Relaxed surfaces of Ta3Ni4 (I4/mmm)

Miller indices refer to the conventional cell with roughly a = 3.2 Å, c = 19.6 Å. A slab's termination, or an adsorbate's site, needn't be the most stable one. Unless it was free, the lattice is the bulk crystal's, which may come from another functional.

A (001) slab (8 Ni and 6 Ta atoms), relaxed in r2SCAN with the first 7 atoms held:
14
Lattice="3.1421 0 0 0 3.1421 0 0 0 32.9656" pbc="T T F"
Ta 0 0 12.677
Ta 1.571 1.571 14.522
Ni 0 0 15.82
Ni 1.571 1.571 17.146
Ta 0 0 18.447
Ni 1.571 1.571 19.749
Ni 0 0 21.075
Ni 0 0 7.509
Ta 1.571 1.571 8.749
Ni 0 0 10.073
Ni 1.571 1.571 11.363
Ta 1.571 1.571 22.365
Ta 0 0 24.217
Ni 1.571 1.571 25.447

A (110) slab (20 Ni and 15 Ta atoms), relaxed in r2SCAN:
35
Lattice="4.4435 0 0 -2.2218 9.6957 0 0 0 23.7871" pbc="T T F"
Ta 0 0 7.455
Ni 0 2.69 7.52
Ta 2.222 3.899 7.524
Ta 0 5.796 7.524
Ni 2.222 7.006 7.52
Ni 2.222 1.296 7.567
Ni 0 8.4 7.567
Ni 0 1.277 9.624
Ni 2.222 8.418 9.624
Ta 2.222 0 9.668
Ni 2.222 2.646 9.687
Ta 0 3.925 9.665
Ta 2.222 5.771 9.665
Ni 0 7.05 9.687
Ta 0 0 11.894
Ni 2.222 1.306 11.894
Ni 0 2.611 11.894
Ta 2.222 3.931 11.894
Ta 0 5.765 11.894
Ni 2.222 7.084 11.894
Ni 0 8.389 11.894
Ta 2.222 0 14.119
Ni 2.222 2.646 14.1
Ta 0 3.925 14.122
Ta 2.222 5.771 14.122
Ni 0 7.05 14.1
Ni 0 1.277 14.164
Ni 2.222 8.418 14.164
Ni 2.222 1.296 16.22
Ni 0 8.4 16.22
Ta 0 0 16.333
Ni 0 2.69 16.267
Ta 2.222 3.899 16.263
Ta 0 5.796 16.263
Ni 2.222 7.006 16.267

A (112) slab (20 Ni and 15 Ta atoms), relaxed in r2SCAN:
35
Lattice="4.4435 0 0 0 9.947 0 0 0 25.3159" pbc="T T F"
Ta 0 5.715 7.649
Ni 2.222 6.898 7.859
Ni 0 8.155 8.18
Ta 2.222 9.474 8.378
Ni 0 0.72 8.724
Ni 2.222 2.064 9.014
Ta 0 3.305 9.197
Ta 2.222 5.064 9.501
Ni 0 6.383 9.945
Ni 2.222 7.712 10.205
Ta 0 8.966 10.509
Ni 2.222 0.27 10.782
Ni 0 1.588 11.101
Ta 2.222 2.839 11.358
Ta 0 4.61 11.752
Ni 2.222 5.881 12.022
Ni 0 7.177 12.385
Ta 2.222 8.458 12.658
Ni 0 9.74 12.931
Ni 2.222 1.088 13.294
Ta 0 2.36 13.564
Ta 2.222 4.13 13.958
Ni 0 5.381 14.215
Ni 2.222 6.699 14.534
Ta 0 7.95 14.806
Ni 2.222 9.205 15.11
Ni 0 0.586 15.371
Ta 2.222 1.905 15.815
Ta 0 3.664 16.119
Ni 2.222 4.906 16.302
Ni 0 6.249 16.592
Ta 2.222 7.442 16.938
Ni 0 8.761 17.136
Ni 2.222 0.071 17.457
Ta 0 1.255 17.667

A (107) slab (20 Ni and 15 Ta atoms), relaxed in r2SCAN:
35
Lattice="3.1421 0 0 -1.571 14.661 0 0 0 23.5573" pbc="T T F"
Ni 0 4.822 7.647
Ni 1.571 6.878 7.574
Ta 0 9.033 7.565
Ni 0 0.782 7.73
Ta 1.571 2.896 7.695
Ta 1.571 11.396 7.794
Ni 0 13.397 7.815
Ta 0 6.668 9.511
Ni 0 2.583 9.627
Ni 1.571 4.606 9.606
Ta 1.571 0.511 9.678
Ni 0 11.107 9.793
Ni 1.571 13.101 9.771
Ta 1.571 9.081 9.917
Ni 1.571 2.252 11.638
Ta 0 4.3 11.628
Ni 0 0.186 11.71
Ni 1.571 10.801 11.847
Ta 0 12.824 11.779
Ta 1.571 6.687 11.929
Ni 0 8.735 11.92
Ta 0 1.906 13.64
Ni 1.571 12.546 13.787
Ni 0 14.541 13.764
Ni 1.571 8.404 13.93
Ta 0 10.476 13.88
Ta 1.571 4.319 14.046
Ni 0 6.381 13.952
Ni 0 12.251 15.742
Ni 1.571 10.205 15.827
Ta 1.571 14.252 15.764
Ni 1.571 6.165 15.911
Ta 0 8.091 15.863
Ta 1.571 1.953 15.993
Ni 0 4.109 15.983
